Relaxed surfaces of Nb12C8Se8K (P3m1)

Miller indices refer to the conventional cell with roughly a = 6.6 Å, c = 13.8 Å. A slab's termination, or an adsorbate's site, needn't be the most stable one. Unless it was free, the lattice is the bulk crystal's, which may come from another functional.

A (0001) slab (16 C, 2 K, 24 Nb and 16 Se atoms), relaxed in r2SCAN with the first 40 atoms held:
58
Lattice="6.6704 0 0 0 11.5534 0 0 0 29.2881" pbc="T T F"
Nb 1.66 0.959 12.298
Nb 5.01 0.959 12.298
Nb 0 3.851 12.302
Nb 3.335 3.859 12.298
Nb 1.675 6.735 12.298
Nb 4.996 6.735 12.298
Nb 0 9.636 12.298
Nb 3.335 9.628 12.302
C 0 1.926 13.345
C 3.335 1.926 13.336
C 1.668 4.814 13.345
C 5.003 4.814 13.345
C 0 7.702 13.336
C 3.335 7.702 13.345
C 1.668 10.591 13.345
C 5.003 10.591 13.345
Nb 0 0 14.636
Nb 3.335 0.001 14.631
Nb 1.668 2.888 14.631
Nb 5.002 2.888 14.631
Nb 0 5.778 14.631
Nb 3.335 5.777 14.636
Nb 1.667 8.665 14.631
Nb 5.003 8.665 14.631
C 1.67 0.964 15.922
C 5.001 0.964 15.922
C 3.335 3.849 15.922
C 0 3.851 15.926
C 1.666 6.741 15.922
C 5.005 6.741 15.922
C 0 9.626 15.922
C 3.335 9.628 15.926
Nb 0 1.92 16.966
Nb 3.335 1.926 16.966
Nb 1.672 4.816 16.966
Nb 4.998 4.816 16.966
Nb 0 7.702 16.966
Nb 3.335 7.697 16.966
Nb 1.663 10.593 16.966
Nb 5.007 10.593 16.966
K 3.335 9.638 8.075
Se 0 0.003 10.484
Se 3.335 0.029 10.501
Se 1.665 2.895 10.5
Se 5.005 2.895 10.5
Se 0 5.768 10.499
Se 3.335 5.775 10.49
Se 1.649 8.651 10.499
Se 5.021 8.651 10.499
Se 1.685 2.874 18.767
Se 4.985 2.874 18.767
Se 0 5.804 18.765
Se 3.335 5.78 18.779
Se 1.67 8.669 18.767
Se 5.001 8.669 18.767
Se 0 11.548 18.773
Se 3.335 11.543 18.767
K 0 3.862 21.192

A (0001) slab with O added as an adsorbate (16 C, 2 K, 24 Nb, 1 O and 16 Se atoms), relaxed in r2SCAN with the first 49 atoms held:
59
Lattice="6.6704 0 0 0 11.5534 0 0 0 29.2881" pbc="T T F"
K 3.335 9.638 6.825
Se 0 0.003 9.234
Se 1.665 2.895 9.25
Se 5.005 2.895 9.25
Se 0 5.768 9.249
Se 3.335 5.775 9.24
Se 1.649 8.651 9.249
Se 5.021 8.651 9.249
Se 3.335 0.029 9.251
Nb 1.66 0.959 11.048
Nb 5.01 0.959 11.048
Nb 3.335 3.859 11.048
Nb 1.675 6.735 11.048
Nb 4.996 6.735 11.048
Nb 0 9.636 11.048
Nb 0 3.851 11.052
Nb 3.335 9.628 11.052
C 0 1.926 12.095
C 3.335 1.926 12.086
C 1.668 4.814 12.095
C 5.003 4.814 12.095
C 0 7.702 12.086
C 3.335 7.702 12.095
C 1.668 10.591 12.095
C 5.003 10.591 12.095
Nb 0 0 13.386
Nb 3.335 0.001 13.381
Nb 1.668 2.888 13.381
Nb 5.002 2.888 13.381
Nb 0 5.778 13.381
Nb 3.335 5.777 13.386
Nb 1.667 8.665 13.381
Nb 5.003 8.665 13.381
C 1.67 0.964 14.672
C 5.001 0.964 14.672
C 3.335 3.849 14.672
C 0 3.851 14.676
C 1.666 6.741 14.672
C 5.005 6.741 14.672
C 0 9.626 14.672
C 3.335 9.628 14.676
Nb 0 1.92 15.716
Nb 3.335 1.926 15.716
Nb 1.672 4.816 15.716
Nb 4.998 4.816 15.716
Nb 0 7.702 15.716
Nb 3.335 7.697 15.716
Nb 1.663 10.593 15.716
Nb 5.007 10.593 15.716
Se 1.672 2.869 17.518
Se 5.003 2.885 17.524
Se 3.343 5.776 17.474
Se 6.655 5.799 17.516
Se 1.666 8.667 17.522
Se 5.005 8.67 17.521
Se 3.337 11.547 17.516
Se 6.67 11.549 17.522
O 3.324 5.693 19.166
K 1.28 4.681 20.17

A (0001) slab with O added as an adsorbate (16 C, 2 K, 24 Nb, 1 O and 16 Se atoms), relaxed in r2SCAN with the first 49 atoms held:
59
Lattice="6.6704 0 0 0 11.5534 0 0 0 29.2881" pbc="T T F"
K 0 3.862 6.846
Se 1.685 2.874 9.271
Se 4.985 2.874 9.271
Se 0 5.804 9.273
Se 3.335 5.78 9.259
Se 1.67 8.669 9.271
Se 5.001 8.669 9.271
Se 0 11.548 9.265
Se 3.335 11.543 9.271
Nb 0 1.92 11.072
Nb 3.335 1.926 11.072
Nb 1.672 4.816 11.072
Nb 4.998 4.816 11.072
Nb 0 7.702 11.072
Nb 3.335 7.697 11.072
Nb 1.663 10.593 11.072
Nb 5.007 10.593 11.072
C 1.67 0.964 12.116
C 5.001 0.964 12.116
C 3.335 3.849 12.116
C 0 3.851 12.112
C 1.666 6.741 12.116
C 5.005 6.741 12.116
C 0 9.626 12.116
C 3.335 9.628 12.112
Nb 0 0 13.402
Nb 3.335 0.001 13.407
Nb 1.668 2.888 13.407
Nb 5.002 2.888 13.407
Nb 0 5.778 13.407
Nb 3.335 5.777 13.402
Nb 1.667 8.665 13.407
Nb 5.003 8.665 13.407
C 0 1.926 14.693
C 3.335 1.926 14.702
C 1.668 4.814 14.693
C 5.003 4.814 14.693
C 0 7.702 14.702
C 3.335 7.702 14.693
C 1.668 10.591 14.693
C 5.003 10.591 14.693
Nb 1.66 0.959 15.74
Nb 5.01 0.959 15.74
Nb 0 3.851 15.736
Nb 3.335 3.859 15.74
Nb 1.675 6.735 15.74
Nb 4.996 6.735 15.74
Nb 0 9.636 15.74
Nb 3.335 9.628 15.736
Se 3.33 0.019 17.54
Se 1.665 2.894 17.538
Se 5.004 2.893 17.54
Se 6.668 5.771 17.543
Se 5.018 8.643 17.537
Se 1.66 8.666 17.491
Se 0 0.004 17.553
Se 3.337 5.775 17.551
O 1.683 8.753 19.183
K 3.725 9.765 20.191

A (0001) slab with O added as an adsorbate (16 C, 2 K, 24 Nb, 1 O and 16 Se atoms), relaxed in r2SCAN with the first 49 atoms held:
59
Lattice="6.6704 0 0 0 11.5534 0 0 0 29.2881" pbc="T T F"
K 0 3.862 6.846
Se 1.685 2.874 9.271
Se 4.985 2.874 9.271
Se 0 5.804 9.273
Se 3.335 5.78 9.259
Se 1.67 8.669 9.271
Se 5.001 8.669 9.271
Se 0 11.548 9.265
Se 3.335 11.543 9.271
Nb 0 1.92 11.072
Nb 3.335 1.926 11.072
Nb 1.672 4.816 11.072
Nb 4.998 4.816 11.072
Nb 0 7.702 11.072
Nb 3.335 7.697 11.072
Nb 1.663 10.593 11.072
Nb 5.007 10.593 11.072
C 1.67 0.964 12.116
C 5.001 0.964 12.116
C 3.335 3.849 12.116
C 0 3.851 12.112
C 1.666 6.741 12.116
C 5.005 6.741 12.116
C 0 9.626 12.116
C 3.335 9.628 12.112
Nb 0 0 13.402
Nb 3.335 0.001 13.407
Nb 1.668 2.888 13.407
Nb 5.002 2.888 13.407
Nb 0 5.778 13.407
Nb 3.335 5.777 13.402
Nb 1.667 8.665 13.407
Nb 5.003 8.665 13.407
C 0 1.926 14.693
C 3.335 1.926 14.702
C 1.668 4.814 14.693
C 5.003 4.814 14.693
C 0 7.702 14.702
C 3.335 7.702 14.693
C 1.668 10.591 14.693
C 5.003 10.591 14.693
Nb 1.66 0.959 15.74
Nb 5.01 0.959 15.74
Nb 0 3.851 15.736
Nb 3.335 3.859 15.74
Nb 1.675 6.735 15.74
Nb 4.996 6.735 15.74
Nb 0 9.636 15.74
Nb 3.335 9.628 15.736
Se 3.335 0.036 17.523
Se 1.661 2.897 17.542
Se 5.01 2.897 17.542
Se 0 5.774 17.538
Se 3.335 5.775 17.548
Se 1.662 8.66 17.545
Se 5.009 8.66 17.545
Se 0 11.526 17.521
O 0 11.34 19.195
K 3.335 9.946 20.07

A (0001) slab (16 C, 2 K, 24 Nb and 16 Se atoms), relaxed in r2SCAN with the first 49 atoms held:
58
Lattice="6.6704 0 0 0 11.5534 0 0 0 29.2881" pbc="T T F"
K 3.335 9.638 6.825
Se 0 0.003 9.234
Se 1.665 2.895 9.25
Se 5.005 2.895 9.25
Se 0 5.768 9.249
Se 3.335 5.775 9.24
Se 1.649 8.651 9.249
Se 5.021 8.651 9.249
Se 3.335 0.029 9.251
Nb 1.66 0.959 11.048
Nb 5.01 0.959 11.048
Nb 3.335 3.859 11.048
Nb 1.675 6.735 11.048
Nb 4.996 6.735 11.048
Nb 0 9.636 11.048
Nb 0 3.851 11.052
Nb 3.335 9.628 11.052
C 0 1.926 12.095
C 3.335 1.926 12.086
C 1.668 4.814 12.095
C 5.003 4.814 12.095
C 0 7.702 12.086
C 3.335 7.702 12.095
C 1.668 10.591 12.095
C 5.003 10.591 12.095
Nb 0 0 13.386
Nb 3.335 0.001 13.381
Nb 1.668 2.888 13.381
Nb 5.002 2.888 13.381
Nb 0 5.778 13.381
Nb 3.335 5.777 13.386
Nb 1.667 8.665 13.381
Nb 5.003 8.665 13.381
C 1.67 0.964 14.672
C 5.001 0.964 14.672
C 3.335 3.849 14.672
C 0 3.851 14.676
C 1.666 6.741 14.672
C 5.005 6.741 14.672
C 0 9.626 14.672
C 3.335 9.628 14.676
Nb 0 1.92 15.716
Nb 3.335 1.926 15.716
Nb 1.672 4.816 15.716
Nb 4.998 4.816 15.716
Nb 0 7.702 15.716
Nb 3.335 7.697 15.716
Nb 1.663 10.593 15.716
Nb 5.007 10.593 15.716
Se 1.667 2.857 17.515
Se 5.003 2.885 17.525
Se 3.354 5.791 17.521
Se 6.651 5.79 17.517
Se 1.667 8.667 17.521
Se 5.003 8.673 17.518
Se 3.337 11.547 17.517
Se 6.669 11.547 17.521
K 1.657 4.798 19.941

A (0001) slab with O added as an adsorbate (16 C, 2 K, 24 Nb, 1 O and 16 Se atoms), relaxed in HSE06+D4 with the first 49 atoms held:
59
Lattice="6.6704 0 0 0 11.5534 0 0 0 29.2881" pbc="T T F"
K 3.335 9.638 6.825
Se 0 0.003 9.234
Se 1.665 2.895 9.25
Se 5.005 2.895 9.25
Se 0 5.768 9.249
Se 3.335 5.775 9.24
Se 1.649 8.651 9.249
Se 5.021 8.651 9.249
Se 3.335 0.029 9.251
Nb 1.66 0.959 11.048
Nb 5.01 0.959 11.048
Nb 3.335 3.859 11.048
Nb 1.675 6.735 11.048
Nb 4.996 6.735 11.048
Nb 0 9.636 11.048
Nb 0 3.851 11.052
Nb 3.335 9.628 11.052
C 0 1.926 12.095
C 3.335 1.926 12.086
C 1.668 4.814 12.095
C 5.003 4.814 12.095
C 0 7.702 12.086
C 3.335 7.702 12.095
C 1.668 10.591 12.095
C 5.003 10.591 12.095
Nb 0 0 13.386
Nb 3.335 0.001 13.381
Nb 1.668 2.888 13.381
Nb 5.002 2.888 13.381
Nb 0 5.778 13.381
Nb 3.335 5.777 13.386
Nb 1.667 8.665 13.381
Nb 5.003 8.665 13.381
C 1.67 0.964 14.672
C 5.001 0.964 14.672
C 3.335 3.849 14.672
C 0 3.851 14.676
C 1.666 6.741 14.672
C 5.005 6.741 14.672
C 0 9.626 14.672
C 3.335 9.628 14.676
Nb 0 1.92 15.716
Nb 3.335 1.926 15.716
Nb 1.672 4.816 15.716
Nb 4.998 4.816 15.716
Nb 0 7.702 15.716
Nb 3.335 7.697 15.716
Nb 1.663 10.593 15.716
Nb 5.007 10.593 15.716
Se 3.346 5.767 17.443
Se 1.669 2.865 17.487
Se 5.003 2.88 17.493
Se 6.656 5.794 17.485
Se 1.668 8.657 17.489
Se 5.002 8.66 17.488
Se 0 11.541 17.489
Se 3.336 11.543 17.484
O 3.328 5.72 19.128
K 1.297 4.702 20.12
